Relaxed structures: Pd3Se4

In Pd3Se4, one Se atom in 16 (site 1 of 2) was replaced by P, S or Te. All runs used one cell of 28 atoms, in which the atoms and the lattice relaxed.

Pd3Se4 (R-3m), relaxed in r2SCAN+D3(BJ):
{"group": "R-3m", "cell": {"a": 3.746, "c": 33.492}, "sites": [["Pd", "3a", 0, 0, 0], ["Pd", "6c", 0, 0, 0.1436], ["Se", "6c", 0, 0, 0.295], ["Se", "6c", 0, 0, 0.4431]]}

Pd3Se4 (R-3m), relaxed in rVV10:
{"group": "R-3m", "cell": {"a": 3.826, "c": 34.251}, "sites": [["Pd", "3a", 0, 0, 0], ["Pd", "6c", 0, 0, 0.1434], ["Se", "6c", 0, 0, 0.2949], ["Se", "6c", 0, 0, 0.4426]]}

Pd3Se4 (R-3m), relaxed in HSE06+D3(BJ):
{"group": "R-3m", "cell": {"a": 3.708, "c": 32.026}, "sites": [["Pd", "3a", 0, 0, 0], ["Pd", "6c", 0, 0, 0.1432], ["Se", "6c", 0, 0, 0.2938], ["Se", "6c", 0, 0, 0.4414]]}

P substituting for Se (site 1 of 2) in Pd3Se4 (R-3m), 1 in 16, relaxed in r2SCAN+D3(BJ):
{"group": "R3m", "cell": {"a": 7.485, "c": 33.218}, "sites": [["P", "3a", 0, 0, 0.7011], ["Pd", "3a", 0, 0, 0.0008], ["Pd", "3a", 0, 0, 0.1422], ["Pd", "3a", 0, 0, 0.8571], ["Pd", "9b", 0.001, 0.5005, 0.856], ["Pd", "9b", 0.1673, 0.3345, 0.4768], ["Pd", "9b", 0.169, 0.3379, 0.3346], ["Se", "3a", 0, 0, 0.2941], ["Se", "3a", 0, 0, 0.4434], ["Se", "3a", 0, 0, 0.5567], ["Se", "9b", 0.0024, 0.5012, 0.2959], ["Se", "9b", 0.0045, 0.5022, 0.4416], ["Se", "9b", 0.1672, 0.3344, 0.0392], ["Se", "9b", 0.1675, 0.3351, 0.8907]]}

P substituting for Se (site 1 of 2) in Pd3Se4 (R-3m), 1 in 16, relaxed in rVV10:
{"group": "R3m", "cell": {"a": 7.64, "c": 34.074}, "sites": [["P", "3a", 0, 0, 0.7006], ["Pd", "3a", 0, 0, 0.0006], ["Pd", "3a", 0, 0, 0.1423], ["Pd", "3a", 0, 0, 0.8574], ["Pd", "9b", 0.001, 0.5005, 0.8564], ["Pd", "9b", 0.1672, 0.3344, 0.4767], ["Pd", "9b", 0.1693, 0.3385, 0.3344], ["Se", "3a", 0, 0, 0.2941], ["Se", "3a", 0, 0, 0.4429], ["Se", "3a", 0, 0, 0.5572], ["Se", "9b", 0.002, 0.501, 0.2956], ["Se", "9b", 0.0037, 0.5018, 0.4415], ["Se", "9b", 0.1671, 0.3342, 0.0391], ["Se", "9b", 0.1675, 0.3349, 0.8913]]}

P substituting for Se (site 1 of 2) in Pd3Se4 (R-3m), 1 in 16, relaxed in HSE06+D3(BJ):
{"group": "R3m", "cell": {"a": 7.4, "c": 31.85}, "sites": [["P", "3a", 0, 0, 0.2965], ["Pd", "3a", 0, 0, 0.1422], ["Pd", "3a", 0, 0, 0.8589], ["Pd", "3a", 0, 0, 0.9994], ["Pd", "9b", 0.0012, 0.5006, 0.8568], ["Pd", "9b", 0.0043, 0.5021, 0.9988], ["Pd", "9b", 0.1675, 0.335, 0.4769], ["Se", "3a", 0, 0, 0.442], ["Se", "3a", 0, 0, 0.5581], ["Se", "3a", 0, 0, 0.7069], ["Se", "9b", 0.0011, 0.5006, 0.2933], ["Se", "9b", 0.002, 0.501, 0.4407], ["Se", "9b", 0.1682, 0.3365, 0.0385], ["Se", "9b", 0.1704, 0.3409, 0.8937]]}

S substituting for Se (site 1 of 2) in Pd3Se4 (R-3m), 1 in 16, relaxed in r2SCAN+D3(BJ):
{"group": "R3m", "cell": {"a": 7.469, "c": 33.48}, "sites": [["Pd", "3a", 0, 0, 0.0001], ["Pd", "3a", 0, 0, 0.1436], ["Pd", "3a", 0, 0, 0.8563], ["Pd", "9b", 0.1668, 0.3336, 0.1898], ["Pd", "9b", 0.1669, 0.3338, 0.4766], ["Pd", "9b", 0.169, 0.338, 0.3339], ["S", "3a", 0, 0, 0.7018], ["Se", "3a", 0, 0, 0.2971], ["Se", "3a", 0, 0, 0.4426], ["Se", "3a", 0, 0, 0.5574], ["Se", "9b", 0.0013, 0.5006, 0.7056], ["Se", "9b", 0.1667, 0.3334, 0.8905], ["Se", "9b", 0.167, 0.334, 0.7759], ["Se", "9b", 0.1671, 0.3341, 0.628]]}

S substituting for Se (site 1 of 2) in Pd3Se4 (R-3m), 1 in 16, relaxed in rVV10:
{"group": "R3m", "cell": {"a": 7.626, "c": 34.249}, "sites": [["Pd", "3a", 0, 0, 0.1434], ["Pd", "3a", 0, 0, 0.8567], ["Pd", "3a", 0, 0, 0.9999], ["Pd", "9b", 0.0002, 0.5001, 0.1434], ["Pd", "9b", 0.0006, 0.5003, 0.857], ["Pd", "9b", 0.0049, 0.5025, 0.9993], ["S", "3a", 0, 0, 0.2981], ["Se", "3a", 0, 0, 0.4422], ["Se", "3a", 0, 0, 0.5579], ["Se", "3a", 0, 0, 0.7028], ["Se", "9b", 0.0002, 0.5001, 0.4424], ["Se", "9b", 0.0006, 0.5003, 0.5579], ["Se", "9b", 0.0008, 0.5004, 0.7053], ["Se", "9b", 0.1674, 0.3347, 0.6277]]}

S substituting for Se (site 1 of 2) in Pd3Se4 (R-3m), 1 in 16, relaxed in HSE06+D3(BJ):
{"group": "R3m", "cell": {"a": 7.392, "c": 32.056}, "sites": [["Pd", "3a", 0, 0, 0.1431], ["Pd", "3a", 0, 0, 0.8569], ["Pd", "3a", 0, 0, 0], ["Pd", "9b", 0.0003, 0.5001, 0.1432], ["Pd", "9b", 0.001, 0.5005, 0.8572], ["Pd", "9b", 0.0049, 0.5024, 0.9993], ["S", "3a", 0, 0, 0.2969], ["Se", "3a", 0, 0, 0.441], ["Se", "3a", 0, 0, 0.5589], ["Se", "3a", 0, 0, 0.7038], ["Se", "9b", 0.0006, 0.5003, 0.7063], ["Se", "9b", 0.0006, 0.5003, 0.4412], ["Se", "9b", 0.0006, 0.5003, 0.5591], ["Se", "9b", 0.1673, 0.3346, 0.6267]]}

Te substituting for Se (site 1 of 2) in Pd3Se4 (R-3m), 1 in 16, relaxed in r2SCAN+D3(BJ):
{"group": "R3m", "cell": {"a": 7.529, "c": 33.586}, "sites": [["Pd", "3a", 0, 0, 0.1439], ["Pd", "3a", 0, 0, 0.8566], ["Pd", "3a", 0, 0, 0.9997], ["Pd", "9b", 0.0002, 0.5001, 0.8564], ["Pd", "9b", 0.001, 0.5005, 0.1444], ["Pd", "9b", 0.0055, 0.5028, 0.999], ["Se", "3a", 0, 0, 0.2917], ["Se", "3a", 0, 0, 0.444], ["Se", "3a", 0, 0, 0.5564], ["Se", "9b", 0.0008, 0.5004, 0.2951], ["Se", "9b", 0.001, 0.5005, 0.444], ["Se", "9b", 0.1667, 0.3334, 0.89], ["Se", "9b", 0.1675, 0.335, 0.0374], ["Te", "3a", 0, 0, 0.7086]]}

Te substituting for Se (site 1 of 2) in Pd3Se4 (R-3m), 1 in 16, relaxed in rVV10:
{"group": "R3m", "cell": {"a": 7.69, "c": 34.374}, "sites": [["Pd", "3a", 0, 0, 0.0003], ["Pd", "3a", 0, 0, 0.1432], ["Pd", "3a", 0, 0, 0.8561], ["Pd", "9b", 0.0001, 0.5001, 0.1432], ["Pd", "9b", 0.1673, 0.3347, 0.1892], ["Pd", "9b", 0.1694, 0.3388, 0.3344], ["Se", "3a", 0, 0, 0.4429], ["Se", "3a", 0, 0, 0.5567], ["Se", "3a", 0, 0, 0.7082], ["Se", "9b", 0.0015, 0.5008, 0.2959], ["Se", "9b", 0.1667, 0.3334, 0.8895], ["Se", "9b", 0.1668, 0.3336, 0.7762], ["Se", "9b", 0.1668, 0.3337, 0.0385], ["Te", "3a", 0, 0, 0.2918]]}

Te substituting for Se (site 1 of 2) in Pd3Se4 (R-3m), 1 in 16, relaxed in HSE06+D3(BJ):
{"group": "R3m", "cell": {"a": 7.455, "c": 32.101}, "sites": [["Pd", "3a", 0, 0, 0.1437], ["Pd", "3a", 0, 0, 0.8568], ["Pd", "3a", 0, 0, 0.9999], ["Pd", "9b", 0.0015, 0.5008, 0.1438], ["Pd", "9b", 0.0062, 0.5031, 0.9989], ["Pd", "9b", 0.1667, 0.3335, 0.1903], ["Se", "3a", 0, 0, 0.2904], ["Se", "3a", 0, 0, 0.4421], ["Se", "3a", 0, 0, 0.5582], ["Se", "9b", 0.0002, 0.5001, 0.4425], ["Se", "9b", 0.0005, 0.5002, 0.294], ["Se", "9b", 0.0006, 0.5003, 0.5583], ["Se", "9b", 0.1675, 0.335, 0.0387], ["Te", "3a", 0, 0, 0.7092]]}
